Relaxed structures: P63/mmc Zr(0001) on Pm-3m TiIr3(111)

3 cells of Zr(0001) on 1 of TiIr3(111), with [01-10] along [10-1]; the film is strained by −3.1% and −3.1% in the plane and +2.1% along its normal. The learned potential PET-MAD placed the film on the substrate, for up to three pairs of terminations. DFT then relaxed up to 6 Å on each side of the interface, with the rest of the substrate held and the rest of the film rigid, and the same atoms of each slab alone.

The interface (Ir18Ti6Zr15), relaxed in r2SCAN+rVV10:
39
Lattice="5.4317 0 0 -2.7159 4.704 0 0 0 38.4" pbc="T T F"
Ir -0.001 1.583 7.323
Ir -1.341 3.908 7.324
Ir 1.342 3.908 7.324
Ti 2.719 1.567 7.421
Ti -0.005 3.139 9.439
Ir 1.356 0.784 9.495
Ir 4.077 0.782 9.495
Ir 2.717 3.139 9.494
Ti 0 0 11.714
Ir 2.716 0 11.714
Ir -1.358 2.352 11.714
Ir 1.358 2.352 11.714
Ir 0.003 1.571 13.939
Ti 2.72 1.565 13.874
Ir -1.349 3.913 13.941
Ir 1.356 3.914 13.939
Ir 1.377 0.787 16.137
Ir 4.064 0.789 16.134
Ir 2.718 3.114 16.137
Ti 0.003 3.131 16.166
Ti -2.704 4.695 18.068
Ir 2.723 0.01 18.485
Ir 1.386 2.331 18.482
Ir 4.061 2.334 18.488
Zr 0.007 3.117 20.682
Zr 2.723 1.549 20.762
Zr 2.721 4.681 20.803
Zr 0.892 1.534 23.341
Zr -1.799 3.123 23.338
Zr 0.926 4.658 23.335
Zr 2.728 1.549 26.027
Zr 0.012 3.117 26.027
Zr -2.704 4.685 26.027
Zr 0.913 1.544 28.67
Zr 3.629 3.112 28.67
Zr 0.913 4.681 28.67
Zr 2.725 1.546 31.141
Zr 0.009 3.114 31.141
Zr 2.725 4.681 31.141

The strained slab of P63/mmc Zr(0001) alone (Zr15), relaxed in r2SCAN+rVV10:
15
Lattice="5.4317 0 0 -2.7159 4.704 0 0 0 24" pbc="T T F"
Zr 2.709 1.532 6.862
Zr -0.007 3.1 6.854
Zr 2.708 4.668 6.854
Zr 0.894 1.532 9.327
Zr 3.613 3.103 9.326
Zr 0.898 4.666 9.328
Zr 2.718 1.534 12.004
Zr 0.002 3.102 12.004
Zr 2.718 4.67 12.004
Zr 0.903 1.53 14.646
Zr 3.619 3.098 14.646
Zr 0.903 4.666 14.646
Zr 2.714 1.531 17.117
Zr -0.001 3.099 17.117
Zr 2.714 4.667 17.117
